Relaxed structures from a DFT study of self-trapped holes (a peroxide at charge +2) in amorphous In-Ga-Zn oxide (In:Ga:Zn = 1:2:1)

They can include metastable forms and reference structures, such as a clean host or a free molecule. Learned potentials proposed many of the starting structures, and made any amorphous part.

A periodic cell (Ga36In18O99Zn18, charge +1, net moment 1 μB), relaxed in HSE06:
171
Lattice="12.8631 0 0 0 12.8631 0 0 0 12.8631" pbc="T T T"
O 5.271 12.36 0.126
In 4.055 1.175 0.213
O 9.829 5.184 0.347
Ga 1.946 5.965 0.322
O 3.58 5.072 0.422
In 3.125 9.615 0.417
O 7.123 9.873 0.393
O 6.763 5 0.549
O 12.501 9.793 0.474
O 11.967 7.173 0.596
O 2.027 7.793 0.6
Zn 0.224 1.779 0.673
O 8.234 7.393 0.691
O 2.204 2.212 0.815
O 11.958 3.796 0.814
Ga 10.251 2.845 0.87
Ga 6.703 3.199 1.202
O 4.859 2.777 1.284
In 6.261 8.249 1.265
Ga 0.407 8.383 1.31
O 0.237 12.533 1.458
O 11.326 1.503 1.569
O 8.495 2.698 1.59
Ga 3.059 3.667 1.606
In 10.198 6.878 1.734
O 1.509 4.962 1.844
Ga 5.046 11.582 1.764
O 9.799 11.873 1.791
O 4.732 9.739 1.904
O 3.484 12.728 1.962
O 2.004 10.247 2.09
Ga 12.663 4.478 2.377
Ga 1.76 12.017 2.353
Ga 11.419 12.693 2.423
O 10.325 8.686 2.837
O 6.24 12.225 2.92
O 6.075 7.241 3.016
O 11.556 5.76 3.13
O 0.34 8.321 3.121
In 8.223 11.718 3.2
O 6.627 3.711 3.293
Zn 7.067 5.623 3.341
O 8.895 6.343 3.29
Zn 3.072 1.3 3.421
Zn 8.389 2.462 3.533
O 3.241 3.292 3.461
Zn 2.06 9.199 3.733
Ga 11.739 9.395 3.715
O 1.554 0.227 3.794
O 0.108 3.292 3.753
Zn 8.71 8.325 3.807
O 7.3 9.717 3.81
O 11.96 11.203 3.812
O 11.137 0.669 4.083
O 10.008 3.429 4.092
O 3.434 7.967 4.15
In 5.257 8.948 4.086
O 8.19 0.723 4.249
Ga 9.935 5.247 4.427
Ga 11.507 2.419 4.457
In 5.068 3.303 4.609
Zn 1.759 3.961 4.65
Zn 12.713 6.67 4.568
Zn 5.35 12.307 4.644
O 4.233 10.711 4.841
O 4.404 1.174 4.89
O 9.37 11.016 4.882
O 1.538 5.842 5.087
Zn 0.668 12.157 5.127
O 1.563 10.269 5.319
Ga 10.694 12.181 5.297
O 8.242 5.186 5.43
O 4.471 5.337 5.443
Ga 3.153 6.668 5.367
O 12.108 8.518 5.371
O 11.11 5.801 5.757
O 8.986 8.267 5.826
In 7.796 10.053 5.908
O 6.208 8.305 6.012
O 6.713 11.935 6.002
Ga 7.96 0.608 6.09
O 2.078 2.67 6.161
O 11.838 2.314 6.271
Ga 3.079 10.9 6.332
O 7.227 2.342 6.378
Ga 3.38 1.365 6.489
In 7.623 6.801 6.531
O 12.151 12.193 6.509
Zn 10.712 7.88 6.633
Zn 0.297 9.642 6.575
O 2.296 12.629 6.598
O 9.738 0.357 6.657
O 4.717 3.024 6.716
Zn 8.194 3.905 6.886
O 3.387 7.633 7.023
Ga 0.576 2.735 7.162
Ga 4.772 4.826 7.201
Ga 11.422 0.898 7.472
Ga 11.178 5.016 7.453
O 4.46 10.66 7.605
O 6.516 5.239 7.65
In 5.131 8.735 7.708
Ga 6 1.923 7.779
O 12.832 4.302 7.839
O 11.789 9.287 7.774
O 1.563 10.382 7.846
O 4.496 0.709 7.903
O 7.191 10.151 7.942
Ga 6.051 11.747 7.937
O 7.198 0.406 8.012
O 9.718 4.05 8.033
O 0.411 1.244 8.213
O 10.993 6.708 8.236
Ga 1.11 12.357 8.182
O 8.283 7.048 8.463
O 3.687 5.326 8.576
Ga 2.789 6.951 8.64
Zn 8.914 0.37 8.946
O 1.067 6.588 8.952
O 10.667 1.349 9.133
O 9.647 11.448 9.075
Zn 12.446 7.727 9.172
Ga 11.327 10.473 9.177
O 5.656 2.879 9.288
Ga 8.469 10.058 9.293
O 12.509 11.878 9.309
O 5.565 7.661 9.411
O 2.409 12.188 9.536
In 6.878 6.029 9.63
Ga 9.719 7.195 9.617
O 9.981 9.043 9.604
Ga 4.074 0.079 9.691
In 0.706 4.709 9.797
O 5.594 11.944 9.813
O 2.143 3.267 9.875
Zn 3.966 3.783 9.855
O 3.072 8.346 9.898
In 9.896 3.21 9.998
In 1.864 10.116 9.995
O 8.159 1.881 10.111
O 12.687 9.38 10.282
Zn 11.71 0.466 10.507
O 11.657 4.155 10.49
Ga 6.78 3.188 10.695
O 8.111 4.543 10.739
O 7.392 9.696 10.686
Zn 1.797 1.673 10.82
O 5.44 4.79 10.887
O 11.132 6.966 10.851
Ga 4.702 8.302 10.883
O 3.722 1.289 11.036
O 8.29 7.085 11.067
O 0.36 0.889 11.716
In 6.311 11.174 11.689
O 0.927 5.528 11.768
O 4.541 9.856 11.757
O 11.121 11.958 11.82
Ga 8.324 1.3 11.918
In 11.484 8.728 11.892
O 9.902 2.248 12.021
O 1.967 10.757 11.959
Ga 8.192 8.752 12.133
O 8.213 12.366 12.119
In 11.714 5.358 12.181
O 6.783 2.287 12.334
Ga 8.271 5.74 12.436
O 5.228 7.313 12.414
In 0.193 11.636 12.441
O 9.75 9.645 12.453
Ga 5.183 5.477 12.562
Ga 9.678 11.457 12.827
